Relaxed structures from a DFT study of an adlayer of SiF on Si-terminated TaSi2(10-12)

They can include metastable forms and reference structures, such as a clean host or a free molecule. Learned potentials proposed many of the starting structures, and made any amorphous part.

A slab (FSi61Ta27), relaxed in rev-vdW-DF2 with the first 45 atoms held:
89
Lattice="14.3049 0 0 -4.6427 10.6756 0 0 0 25" pbc="T T F"
Si 10.787 1.638 6
Si 6.519 2.264 6.038
Si -0.298 5.197 6
Si 9.74 5.822 6.038
Si 2.923 8.755 6
Si -1.344 9.381 6.038
Si 13.721 0.529 6.488
Si 2.636 4.087 6.488
Si 5.857 7.646 6.488
Ta 8.317 0.564 6.88
Si 4.068 1.101 6.86
Ta 11.538 4.123 6.88
Si 7.289 4.66 6.86
Ta 0.454 7.681 6.88
Si 10.509 8.218 6.86
Ta 0.257 3.004 7.31
Ta 3.478 6.563 7.31
Ta 6.698 10.121 7.31
Ta 1.67 0.107 7.74
Ta 4.891 3.665 7.74
Ta 8.112 7.224 7.74
Si 9.069 3.049 7.759
Si -2.015 6.607 7.759
Si 1.205 10.166 7.759
Si 12.182 1.921 8.132
Si 1.098 5.48 8.132
Si 4.319 9.038 8.132
Si 6.761 2.045 8.581
Si 2.493 2.671 8.62
Si 9.981 5.604 8.581
Si 5.714 6.229 8.62
Si -1.103 9.162 8.581
Si 8.935 9.788 8.62
Si 9.695 0.936 9.069
Si -1.389 4.494 9.069
Si 1.831 8.053 9.069
Si 0.042 1.508 9.442
Si 3.263 5.067 9.442
Si 6.483 8.625 9.442
Ta 4.291 0.971 9.461
Ta 7.512 4.53 9.461
Ta 10.733 8.088 9.461
Ta 10.536 3.411 9.891
Ta -0.548 6.97 9.891
Ta 2.672 10.528 9.891
Ta 11.938 0.51 10.292
Si 5.064 3.457 10.309
Ta 0.875 4.07 10.343
Si 8.264 7.002 10.307
Ta 4.085 7.625 10.3
Si -2.822 10.563 10.314
Si 8.18 2.323 10.698
Si 11.401 5.886 10.697
Si 0.329 9.436 10.688
Si 2.763 2.477 11.182
Si 12.778 3.085 11.171
Si 1.676 6.647 11.184
Si 9.146 9.578 11.24
Si 4.912 10.193 11.168
Si 5.933 6.021 11.26
Si 5.655 1.335 11.72
Si 8.87 4.922 11.71
Si -2.223 8.484 11.722
Ta 0.308 1.408 12.048
Ta 3.515 5.007 12.005
Ta 6.728 8.527 12.027
Si 10.407 1.925 12.201
Si -0.716 5.501 12.207
Si 2.541 9.05 12.207
Ta 3.302 0.24 12.388
Ta 6.554 3.785 12.398
Ta 9.752 7.344 12.374
Ta 7.906 0.916 12.842
Ta 11.131 4.469 12.835
Ta 0.043 8.039 12.834
Si 12.237 0.265 12.933
Si 4.337 7.403 12.945
Si 1.14 3.947 12.988
Si 4.216 2.746 13.226
Si 7.365 6.22 13.25
Si -3.766 9.728 13.265
Si 12.769 2.655 13.579
Si 8.872 3.309 13.609
Si 1.723 6.275 13.618
Si -2.226 6.872 13.623
Si 4.902 9.769 13.573
Si 1.003 10.412 13.62
Si 2.094 1.957 14
F 1.742 1.801 15.572

A slab (FSi61Ta27), relaxed in rev-vdW-DF2 with the first 45 atoms held:
89
Lattice="14.3049 0 0 -4.6427 10.6756 0 0 0 25" pbc="T T F"
Si 10.787 1.638 6
Si 6.519 2.264 6.038
Si -0.298 5.197 6
Si 9.74 5.822 6.038
Si 2.923 8.755 6
Si -1.344 9.381 6.038
Si 13.721 0.529 6.488
Si 2.636 4.087 6.488
Si 5.857 7.646 6.488
Ta 8.317 0.564 6.88
Si 4.068 1.101 6.86
Ta 11.538 4.123 6.88
Si 7.289 4.66 6.86
Ta 0.454 7.681 6.88
Si 10.509 8.218 6.86
Ta 0.257 3.004 7.31
Ta 3.478 6.563 7.31
Ta 6.698 10.121 7.31
Ta 1.67 0.107 7.74
Ta 4.891 3.665 7.74
Ta 8.112 7.224 7.74
Si 9.069 3.049 7.759
Si -2.015 6.607 7.759
Si 1.205 10.166 7.759
Si 12.182 1.921 8.132
Si 1.098 5.48 8.132
Si 4.319 9.038 8.132
Si 6.761 2.045 8.581
Si 2.493 2.671 8.62
Si 9.981 5.604 8.581
Si 5.714 6.229 8.62
Si -1.103 9.162 8.581
Si 8.935 9.788 8.62
Si 9.695 0.936 9.069
Si -1.389 4.494 9.069
Si 1.831 8.053 9.069
Si 0.042 1.508 9.442
Si 3.263 5.067 9.442
Si 6.483 8.625 9.442
Ta 4.291 0.971 9.461
Ta 7.512 4.53 9.461
Ta 10.733 8.088 9.461
Ta 10.536 3.411 9.891
Ta -0.548 6.97 9.891
Ta 2.672 10.528 9.891
Ta 11.943 0.523 10.298
Si 5.051 3.441 10.311
Ta 0.865 4.064 10.294
Si 8.26 6.999 10.311
Ta 4.086 7.633 10.303
Si -2.82 10.568 10.314
Si 8.173 2.329 10.696
Si 11.397 5.873 10.696
Si 0.315 9.444 10.702
Si 1.707 6.614 11.148
Si 12.772 3.075 11.171
Si 9.124 9.571 11.221
Si 4.913 10.197 11.165
Si 2.701 2.461 11.257
Si 5.922 6.016 11.257
Si -2.202 8.464 11.638
Si 5.644 1.351 11.721
Si 8.869 4.925 11.718
Ta 0.282 1.41 12.014
Ta 3.512 4.957 12.032
Ta 6.728 8.528 12.024
Si 10.392 1.925 12.206
Si -0.652 5.471 12.216
Si 2.539 9.03 12.188
Ta 3.317 0.217 12.417
Ta 6.548 3.786 12.388
Ta 9.76 7.367 12.383
Ta 7.916 0.915 12.834
Ta 11.131 4.462 12.842
Ta 0.061 8.029 12.836
Si 12.181 0.27 12.946
Si 1.141 3.801 12.948
Si 4.35 7.399 12.943
Si 4.157 2.664 13.242
Si 7.359 6.23 13.246
Si -3.699 9.862 13.239
Si 12.751 2.631 13.582
Si 8.871 3.317 13.627
Si 1.715 6.217 13.56
Si -2.259 6.832 13.561
Si 4.918 9.781 13.574
Si 1.055 10.421 13.648
Si -1.715 9.144 14.444
F -1.636 9.358 16.043

A slab (F3Si63Ta27), relaxed in rev-vdW-DF2 with the first 45 atoms held:
93
Lattice="14.3049 0 0 -4.6427 10.6756 0 0 0 25" pbc="T T F"
Si 10.787 1.638 6
Si 6.519 2.264 6.038
Si -0.298 5.197 6
Si 9.74 5.822 6.038
Si 2.923 8.755 6
Si -1.344 9.381 6.038
Si 13.721 0.529 6.488
Si 2.636 4.087 6.488
Si 5.857 7.646 6.488
Ta 8.317 0.564 6.88
Si 4.068 1.101 6.86
Ta 11.538 4.123 6.88
Si 7.289 4.66 6.86
Ta 0.454 7.681 6.88
Si 10.509 8.218 6.86
Ta 0.257 3.004 7.31
Ta 3.478 6.563 7.31
Ta 6.698 10.121 7.31
Ta 1.67 0.107 7.74
Ta 4.891 3.665 7.74
Ta 8.112 7.224 7.74
Si 9.069 3.049 7.759
Si -2.015 6.607 7.759
Si 1.205 10.166 7.759
Si 12.182 1.921 8.132
Si 1.098 5.48 8.132
Si 4.319 9.038 8.132
Si 6.761 2.045 8.581
Si 2.493 2.671 8.62
Si 9.981 5.604 8.581
Si 5.714 6.229 8.62
Si -1.103 9.162 8.581
Si 8.935 9.788 8.62
Si 9.695 0.936 9.069
Si -1.389 4.494 9.069
Si 1.831 8.053 9.069
Si 0.042 1.508 9.442
Si 3.263 5.067 9.442
Si 6.483 8.625 9.442
Ta 4.291 0.971 9.461
Ta 7.512 4.53 9.461
Ta 10.733 8.088 9.461
Ta 10.536 3.411 9.891
Ta -0.548 6.97 9.891
Ta 2.672 10.528 9.891
Ta 11.949 0.496 10.331
Si 5.056 3.461 10.31
Ta 0.864 4.055 10.331
Si 8.277 7.019 10.31
Ta 4.085 7.613 10.331
Si -2.807 10.578 10.31
Si 8.187 2.315 10.69
Si 11.407 5.873 10.69
Si 0.323 9.432 10.69
Si 2.779 2.484 11.185
Si 12.761 3.081 11.175
Si 6 6.042 11.185
Si 1.677 6.64 11.175
Si 9.221 9.601 11.185
Si 4.898 10.198 11.175
Si 5.659 1.317 11.687
Si 8.879 4.876 11.687
Si -2.205 8.435 11.687
Ta 0.315 1.451 12.023
Ta 3.536 5.009 12.023
Ta 6.757 8.568 12.023
Si 10.363 1.945 12.195
Si -0.721 5.504 12.195
Si 2.5 9.062 12.195
Ta 3.276 0.225 12.412
Ta 6.497 3.783 12.412
Ta 9.718 7.342 12.412
Ta 7.893 0.911 12.834
Ta 11.114 4.47 12.834
Ta 0.03 8.028 12.834
Si 12.217 0.399 12.976
Si 1.133 3.957 12.976
Si 4.354 7.516 12.976
Si 4.252 2.655 13.271
Si 7.472 6.214 13.27
Si -3.612 9.772 13.27
Si 12.821 2.726 13.61
Si 8.857 3.299 13.616
Si 1.736 6.284 13.61
Si -2.227 6.858 13.615
Si 4.957 9.843 13.61
Si 0.994 10.416 13.615
Si 2.103 1.993 14.006
Si 5.324 5.551 14.006
Si 8.545 9.11 14.006
F 1.707 1.815 15.565
F 4.928 5.374 15.565
F 8.149 8.932 15.565

A slab (F3Si63Ta27), relaxed in rev-vdW-DF2 with the first 45 atoms held:
93
Lattice="14.3049 0 0 -4.6427 10.6756 0 0 0 25" pbc="T T F"
Si 10.787 1.638 6
Si 6.519 2.264 6.038
Si -0.298 5.197 6
Si 9.74 5.822 6.038
Si 2.923 8.755 6
Si -1.344 9.381 6.038
Si 13.721 0.529 6.488
Si 2.636 4.087 6.488
Si 5.857 7.646 6.488
Ta 8.317 0.564 6.88
Si 4.068 1.101 6.86
Ta 11.538 4.123 6.88
Si 7.289 4.66 6.86
Ta 0.454 7.681 6.88
Si 10.509 8.218 6.86
Ta 0.257 3.004 7.31
Ta 3.478 6.563 7.31
Ta 6.698 10.121 7.31
Ta 1.67 0.107 7.74
Ta 4.891 3.665 7.74
Ta 8.112 7.224 7.74
Si 9.069 3.049 7.759
Si -2.015 6.607 7.759
Si 1.205 10.166 7.759
Si 12.182 1.921 8.132
Si 1.098 5.48 8.132
Si 4.319 9.038 8.132
Si 6.761 2.045 8.581
Si 2.493 2.671 8.62
Si 9.981 5.604 8.581
Si 5.714 6.229 8.62
Si -1.103 9.162 8.581
Si 8.935 9.788 8.62
Si 9.695 0.936 9.069
Si -1.389 4.494 9.069
Si 1.831 8.053 9.069
Si 0.042 1.508 9.442
Si 3.263 5.067 9.442
Si 6.483 8.625 9.442
Ta 4.291 0.971 9.461
Ta 7.512 4.53 9.461
Ta 10.733 8.088 9.461
Ta 10.536 3.411 9.891
Ta -0.548 6.97 9.891
Ta 2.672 10.528 9.891
Ta 11.958 0.519 10.335
Si 5.036 3.432 10.301
Ta 0.866 4.058 10.296
Si 8.26 7.014 10.314
Ta 4.074 7.633 10.292
Si -2.804 10.57 10.32
Si 8.174 2.317 10.691
Si 11.419 5.862 10.692
Si 0.315 9.445 10.688
Si 1.702 6.606 11.148
Si 12.773 3.067 11.173
Si 5.901 5.999 11.197
Si 9.197 9.592 11.174
Si 4.922 10.189 11.161
Si 2.716 2.454 11.256
Si 8.874 4.916 11.64
Si 5.635 1.351 11.731
Si -2.209 8.435 11.653
Ta 0.303 1.428 11.996
Ta 3.508 4.948 12.03
Ta 6.748 8.509 12.061
Si 10.398 1.917 12.214
Si -0.662 5.49 12.197
Si 2.539 9.028 12.18
Ta 3.325 0.197 12.441
Ta 6.526 3.787 12.354
Ta 9.714 7.355 12.435
Ta 7.918 0.9 12.832
Ta 11.128 4.482 12.847
Ta 0.074 8.051 12.812
Si 1.138 3.835 12.941
Si 4.329 7.39 12.941
Si 12.243 0.366 13.004
Si 4.138 2.654 13.261
Si 7.257 6.22 13.266
Si -3.723 9.912 13.337
Si 12.831 2.694 13.615
Si 8.824 3.287 13.561
Si 1.72 6.243 13.565
Si -2.248 6.821 13.65
Si 4.902 9.76 13.578
Si 1.08 10.412 13.647
Si 8.468 8.996 14.057
Si 9.322 5.653 14.44
Si -1.78 9.023 14.483
F 8.089 8.868 15.626
F 9.419 5.842 16.04
F -1.518 9.306 16.052

A slab (F3Si63Ta27), relaxed in rev-vdW-DF2 with the first 45 atoms held:
93
Lattice="14.3049 0 0 -4.6427 10.6756 0 0 0 25" pbc="T T F"
Si 10.787 1.638 6
Si 6.519 2.264 6.038
Si -0.298 5.197 6
Si 9.74 5.822 6.038
Si 2.923 8.755 6
Si -1.344 9.381 6.038
Si 13.721 0.529 6.488
Si 2.636 4.087 6.488
Si 5.857 7.646 6.488
Ta 8.317 0.564 6.88
Si 4.068 1.101 6.86
Ta 11.538 4.123 6.88
Si 7.289 4.66 6.86
Ta 0.454 7.681 6.88
Si 10.509 8.218 6.86
Ta 0.257 3.004 7.31
Ta 3.478 6.563 7.31
Ta 6.698 10.121 7.31
Ta 1.67 0.107 7.74
Ta 4.891 3.665 7.74
Ta 8.112 7.224 7.74
Si 9.069 3.049 7.759
Si -2.015 6.607 7.759
Si 1.205 10.166 7.759
Si 12.182 1.921 8.132
Si 1.098 5.48 8.132
Si 4.319 9.038 8.132
Si 6.761 2.045 8.581
Si 2.493 2.671 8.62
Si 9.981 5.604 8.581
Si 5.714 6.229 8.62
Si -1.103 9.162 8.581
Si 8.935 9.788 8.62
Si 9.695 0.936 9.069
Si -1.389 4.494 9.069
Si 1.831 8.053 9.069
Si 0.042 1.508 9.442
Si 3.263 5.067 9.442
Si 6.483 8.625 9.442
Ta 4.291 0.971 9.461
Ta 7.512 4.53 9.461
Ta 10.733 8.088 9.461
Ta 10.536 3.411 9.891
Ta -0.548 6.97 9.891
Ta 2.672 10.528 9.891
Ta 11.932 0.505 10.287
Si 5.052 3.463 10.324
Ta 0.864 4.07 10.339
Si 8.285 7.016 10.305
Ta 4.1 7.621 10.339
Si -2.831 10.554 10.303
Si 8.191 2.319 10.688
Si 11.396 5.887 10.693
Si 0.332 9.421 10.693
Si 2.749 2.461 11.157
Si 12.77 3.076 11.152
Si 5.982 6.034 11.175
Si 1.688 6.636 11.186
Si 4.905 10.178 11.162
Si 9.153 9.585 11.261
Si 5.66 1.32 11.639
Si 8.876 4.887 11.71
Si -2.22 8.473 11.717
Ta 0.291 1.405 12.038
Ta 3.533 4.975 12.033
Ta 6.742 8.559 12.001
Si 10.398 1.918 12.189
Si -0.728 5.501 12.196
Si 2.514 9.065 12.221
Ta 3.264 0.23 12.377
Ta 6.545 3.79 12.431
Ta 9.758 7.337 12.394
Ta 7.91 0.935 12.836
Ta 11.128 4.479 12.831
Ta 0.042 8.016 12.836
Si 12.216 0.297 12.93
Si 1.104 3.915 12.994
Si 4.379 7.512 12.993
Si 7.402 6.295 13.213
Si 4.103 2.671 13.337
Si -3.729 9.717 13.277
Si 12.801 2.699 13.561
Si 1.71 6.224 13.625
Si -2.21 6.882 13.639
Si 4.972 9.845 13.609
Si 0.917 10.412 13.619
Si 8.934 3.306 13.651
Si 1.98 1.871 14.039
Si 5.246 5.47 14.01
Si 6.11 2.011 14.461
F 1.593 1.709 15.601
F 4.92 5.36 15.59
F 6.341 2.29 16.035

A slab (F3Si63Ta27), relaxed in rev-vdW-DF2 with the first 45 atoms held:
93
Lattice="14.3049 0 0 -4.6427 10.6756 0 0 0 25" pbc="T T F"
Si 10.787 1.638 6
Si 6.519 2.264 6.038
Si -0.298 5.197 6
Si 9.74 5.822 6.038
Si 2.923 8.755 6
Si -1.344 9.381 6.038
Si 13.721 0.529 6.488
Si 2.636 4.087 6.488
Si 5.857 7.646 6.488
Ta 8.317 0.564 6.88
Si 4.068 1.101 6.86
Ta 11.538 4.123 6.88
Si 7.289 4.66 6.86
Ta 0.454 7.681 6.88
Si 10.509 8.218 6.86
Ta 0.257 3.004 7.31
Ta 3.478 6.563 7.31
Ta 6.698 10.121 7.31
Ta 1.67 0.107 7.74
Ta 4.891 3.665 7.74
Ta 8.112 7.224 7.74
Si 9.069 3.049 7.759
Si -2.015 6.607 7.759
Si 1.205 10.166 7.759
Si 12.182 1.921 8.132
Si 1.098 5.48 8.132
Si 4.319 9.038 8.132
Si 6.761 2.045 8.581
Si 2.493 2.671 8.62
Si 9.981 5.604 8.581
Si 5.714 6.229 8.62
Si -1.103 9.162 8.581
Si 8.935 9.788 8.62
Si 9.695 0.936 9.069
Si -1.389 4.494 9.069
Si 1.831 8.053 9.069
Si 0.042 1.508 9.442
Si 3.263 5.067 9.442
Si 6.483 8.625 9.442
Ta 4.291 0.971 9.461
Ta 7.512 4.53 9.461
Ta 10.733 8.088 9.461
Ta 10.536 3.411 9.891
Ta -0.548 6.97 9.891
Ta 2.672 10.528 9.891
Ta 11.964 0.512 10.347
Si 5.041 3.446 10.31
Ta 0.858 4.076 10.297
Si 8.27 7.013 10.321
Ta 4.077 7.623 10.289
Si -2.807 10.566 10.311
Si 8.182 2.315 10.699
Si 11.411 5.88 10.687
Si 0.307 9.433 10.697
Si 2.699 2.456 11.209
Si 12.775 3.069 11.16
Si 5.91 6.001 11.197
Si 1.687 6.623 11.153
Si 9.197 9.588 11.185
Si 4.927 10.178 11.16
Si 5.657 1.345 11.636
Si 8.874 4.902 11.642
Si -2.222 8.455 11.746
Ta 0.302 1.444 11.996
Ta 3.502 4.971 12.011
Ta 6.739 8.498 12.065
Si 10.404 1.903 12.187
Si -0.698 5.476 12.183
Si 2.567 9.025 12.197
Ta 3.319 0.248 12.401
Ta 6.527 3.771 12.413
Ta 9.745 7.338 12.437
Ta 7.914 0.907 12.844
Ta 11.14 4.477 12.822
Ta 0.044 8.019 12.837
Si 1.093 3.858 12.945
Si 12.261 0.377 13.015
Si 4.328 7.364 12.953
Si -3.695 9.873 13.231
Si 4.115 2.769 13.254
Si 7.246 6.231 13.289
Si 12.84 2.708 13.605
Si 8.883 3.266 13.583
Si 1.698 6.221 13.565
Si 4.893 9.735 13.582
Si 0.971 10.361 13.565
Si -2.159 6.836 13.669
Si 8.458 8.995 14.025
Si 6.04 1.964 14.431
Si 9.291 5.596 14.429
F 8.157 8.885 15.611
F 6.168 2.238 16.017
F 9.455 5.794 16.021

A slab (F6Si66Ta27), relaxed in rev-vdW-DF2 with the first 45 atoms held:
99
Lattice="14.3049 0 0 -4.6427 10.6756 0 0 0 25" pbc="T T F"
Si 10.787 1.638 6
Si 6.519 2.264 6.038
Si -0.298 5.197 6
Si 9.74 5.822 6.038
Si 2.923 8.755 6
Si -1.344 9.381 6.038
Si 13.721 0.529 6.488
Si 2.636 4.087 6.488
Si 5.857 7.646 6.488
Ta 8.317 0.564 6.88
Si 4.068 1.101 6.86
Ta 11.538 4.123 6.88
Si 7.289 4.66 6.86
Ta 0.454 7.681 6.88
Si 10.509 8.218 6.86
Ta 0.257 3.004 7.31
Ta 3.478 6.563 7.31
Ta 6.698 10.121 7.31
Ta 1.67 0.107 7.74
Ta 4.891 3.665 7.74
Ta 8.112 7.224 7.74
Si 9.069 3.049 7.759
Si -2.015 6.607 7.759
Si 1.205 10.166 7.759
Si 12.182 1.921 8.132
Si 1.098 5.48 8.132
Si 4.319 9.038 8.132
Si 6.761 2.045 8.581
Si 2.493 2.671 8.62
Si 9.981 5.604 8.581
Si 5.714 6.229 8.62
Si -1.103 9.162 8.581
Si 8.935 9.788 8.62
Si 9.695 0.936 9.069
Si -1.389 4.494 9.069
Si 1.831 8.053 9.069
Si 0.042 1.508 9.442
Si 3.263 5.067 9.442
Si 6.483 8.625 9.442
Ta 4.291 0.971 9.461
Ta 7.512 4.53 9.461
Ta 10.733 8.088 9.461
Ta 10.536 3.411 9.891
Ta -0.548 6.97 9.891
Ta 2.672 10.528 9.891
Ta 11.95 0.508 10.33
Si 5.045 3.452 10.315
Ta 0.866 4.067 10.33
Si 8.266 7.011 10.315
Ta 4.087 7.625 10.329
Si -2.818 10.569 10.315
Si 8.198 2.305 10.685
Si 11.419 5.864 10.685
Si 0.335 9.422 10.685
Si 2.748 2.456 11.154
Si 12.777 3.065 11.168
Si 5.968 6.015 11.154
Si 1.693 6.624 11.168
Si 9.189 9.573 11.154
Si 4.913 10.182 11.168
Si 5.66 1.323 11.638
Si 8.881 4.882 11.638
Si -2.203 8.441 11.638
Ta 0.306 1.405 12.021
Ta 3.526 4.964 12.021
Ta 6.747 8.522 12.021
Si 10.394 1.934 12.19
Si -0.691 5.492 12.19
Si 2.53 9.051 12.19
Ta 3.298 0.214 12.413
Ta 6.519 3.772 12.413
Ta 9.739 7.331 12.413
Ta 7.919 0.942 12.849
Ta 11.139 4.501 12.849
Ta 0.055 8.059 12.849
Si 12.218 0.36 12.992
Si 1.133 3.918 12.992
Si 4.354 7.477 12.992
Si 4.052 2.69 13.334
Si 7.272 6.248 13.334
Si -3.812 9.806 13.334
Si 12.817 2.681 13.61
Si 8.863 3.292 13.632
Si 1.732 6.239 13.61
Si -2.222 6.851 13.632
Si 4.953 9.797 13.61
Si 0.999 10.409 13.632
Si 1.923 1.822 14.046
Si 5.144 5.38 14.046
Si 8.364 8.939 14.046
Si 6.044 1.993 14.479
Si 9.265 5.552 14.479
Si -1.819 9.11 14.479
F 1.567 1.703 15.618
F 4.788 5.261 15.619
F 8.008 8.82 15.618
F 6.301 2.278 16.047
F 9.521 5.837 16.047
F -1.563 9.395 16.047

A slab (F6Si66Ta27), relaxed in rev-vdW-DF2 with the first 45 atoms held:
99
Lattice="14.3049 0 0 -4.6427 10.6756 0 0 0 25" pbc="T T F"
Si 10.787 1.638 6
Si 6.519 2.264 6.038
Si -0.298 5.197 6
Si 9.74 5.822 6.038
Si 2.923 8.755 6
Si -1.344 9.381 6.038
Si 13.721 0.529 6.488
Si 2.636 4.087 6.488
Si 5.857 7.646 6.488
Ta 8.317 0.564 6.88
Si 4.068 1.101 6.86
Ta 11.538 4.123 6.88
Si 7.289 4.66 6.86
Ta 0.454 7.681 6.88
Si 10.509 8.218 6.86
Ta 0.257 3.004 7.31
Ta 3.478 6.563 7.31
Ta 6.698 10.121 7.31
Ta 1.67 0.107 7.74
Ta 4.891 3.665 7.74
Ta 8.112 7.224 7.74
Si 9.069 3.049 7.759
Si -2.015 6.607 7.759
Si 1.205 10.166 7.759
Si 12.182 1.921 8.132
Si 1.098 5.48 8.132
Si 4.319 9.038 8.132
Si 6.761 2.045 8.581
Si 2.493 2.671 8.62
Si 9.981 5.604 8.581
Si 5.714 6.229 8.62
Si -1.103 9.162 8.581
Si 8.935 9.788 8.62
Si 9.695 0.936 9.069
Si -1.389 4.494 9.069
Si 1.831 8.053 9.069
Si 0.042 1.508 9.442
Si 3.263 5.067 9.442
Si 6.483 8.625 9.442
Ta 4.291 0.971 9.461
Ta 7.512 4.53 9.461
Ta 10.733 8.088 9.461
Ta 10.536 3.411 9.891
Ta -0.548 6.97 9.891
Ta 2.672 10.528 9.891
Ta 11.955 0.495 10.344
Si 5.043 3.458 10.309
Ta 0.864 4.075 10.33
Si 8.284 7.036 10.338
Ta 4.087 7.623 10.332
Si -2.823 10.564 10.297
Si 8.191 2.297 10.684
Si 11.409 5.89 10.68
Si 0.323 9.419 10.679
Si 2.743 2.453 11.134
Si 12.764 3.07 11.131
Si 5.98 6.028 11.164
Si 1.685 6.624 11.164
Si 4.92 10.194 11.198
Si 9.164 9.576 11.351
Si 5.668 1.335 11.636
Si 8.867 4.869 11.633
Si -2.253 8.467 11.762
Ta 0.299 1.455 11.986
Ta 3.511 4.951 12.034
Si -0.72 5.502 12.147
Ta 6.711 8.516 12.056
Si 2.495 9.057 12.142
Si 10.391 1.904 12.217
Ta 3.314 0.226 12.347
Ta 6.519 3.785 12.409
Ta 9.787 7.241 12.479
Ta 11.127 4.515 12.813
Ta 0.055 8.018 12.835
Ta 7.898 0.912 12.854
Si 12.32 0.577 13.042
Si 1.089 3.905 13.019
Si 4.286 7.378 12.989
Si 4.067 2.643 13.315
Si 7.269 6.295 13.342
Si -3.594 9.994 13.32
Si -1.265 3.009 13.571
Si 8.856 3.255 13.627
Si 1.733 6.246 13.608
Si 4.731 9.621 13.623
Si 0.949 10.41 13.605
Si -2.115 6.849 13.662
Si 1.932 1.776 14.02
Si 5.171 5.323 14.051
Si 6.095 2.05 14.461
Si 9.239 5.503 14.48
Si 7.423 9.341 14.453
Si 9.615 8.6 14.782
F 1.599 1.681 15.599
F 4.792 5.215 15.618
F 6.584 9.576 15.834
F 6.308 2.323 16.036
F 9.446 5.636 16.075
F 10.258 8.393 16.248

A slab (F6Si66Ta27), relaxed in rev-vdW-DF2 with the first 45 atoms held:
99
Lattice="14.3049 0 0 -4.6427 10.6756 0 0 0 25" pbc="T T F"
Si 10.787 1.638 6
Si 6.519 2.264 6.038
Si -0.298 5.197 6
Si 9.74 5.822 6.038
Si 2.923 8.755 6
Si -1.344 9.381 6.038
Si 13.721 0.529 6.488
Si 2.636 4.087 6.488
Si 5.857 7.646 6.488
Ta 8.317 0.564 6.88
Si 4.068 1.101 6.86
Ta 11.538 4.123 6.88
Si 7.289 4.66 6.86
Ta 0.454 7.681 6.88
Si 10.509 8.218 6.86
Ta 0.257 3.004 7.31
Ta 3.478 6.563 7.31
Ta 6.698 10.121 7.31
Ta 1.67 0.107 7.74
Ta 4.891 3.665 7.74
Ta 8.112 7.224 7.74
Si 9.069 3.049 7.759
Si -2.015 6.607 7.759
Si 1.205 10.166 7.759
Si 12.182 1.921 8.132
Si 1.098 5.48 8.132
Si 4.319 9.038 8.132
Si 6.761 2.045 8.581
Si 2.493 2.671 8.62
Si 9.981 5.604 8.581
Si 5.714 6.229 8.62
Si -1.103 9.162 8.581
Si 8.935 9.788 8.62
Si 9.695 0.936 9.069
Si -1.389 4.494 9.069
Si 1.831 8.053 9.069
Si 0.042 1.508 9.442
Si 3.263 5.067 9.442
Si 6.483 8.625 9.442
Ta 4.291 0.971 9.461
Ta 7.512 4.53 9.461
Ta 10.733 8.088 9.461
Ta 10.536 3.411 9.891
Ta -0.548 6.97 9.891
Ta 2.672 10.528 9.891
Ta 11.945 0.51 10.345
Si 5.04 3.463 10.318
Ta 0.851 4.055 10.345
Si 8.271 7.008 10.296
Ta 4.09 7.629 10.343
Si -2.817 10.576 10.319
Si 8.188 2.319 10.682
Si 11.403 5.863 10.688
Si 0.329 9.407 10.68
Si 9.184 9.559 11.141
Si 4.911 10.196 11.142
Si 2.743 2.493 11.195
Si 12.742 3.059 11.18
Si 6.012 6.055 11.183
Si 1.691 6.531 11.176
Si 5.686 1.323 11.612
Si -2.228 8.447 11.643
Si 8.859 4.878 11.707
Ta 0.275 1.378 12.014
Ta 6.724 8.553 11.988
Ta 3.632 4.996 12.092
Si 10.339 1.925 12.164
Si -0.75 5.57 12.188
Si 2.523 9.08 12.164
Ta 3.323 0.218 12.407
Ta 6.522 3.77 12.406
Ta 9.714 7.338 12.382
Ta 7.917 0.909 12.821
Ta 11.091 4.463 12.839
Ta 0.018 8.091 12.858
Si 12.182 0.347 13.038
Si 4.361 7.519 13.039
Si 0.585 3.742 13.102
Si 7.534 6.286 13.299
Si 4.13 2.623 13.384
Si -3.899 9.76 13.364
Si 2.074 6.764 13.591
Si -2.303 6.853 13.648
Si 5.053 9.913 13.584
Si 1.004 10.457 13.631
Si 12.71 2.641 13.662
Si 8.894 3.296 13.658
Si 5.458 5.535 14.04
Si 8.282 8.836 14.049
Si 1.899 1.605 14.053
Si 2.504 4.174 14.303
Si 6.188 2.091 14.485
Si -1.855 9.185 14.461
F 1.495 1.41 15.612
F 5.161 5.395 15.624
F 7.907 8.743 15.619
F 2.49 4.444 15.892
F -1.571 9.437 16.031
F 6.411 2.328 16.062
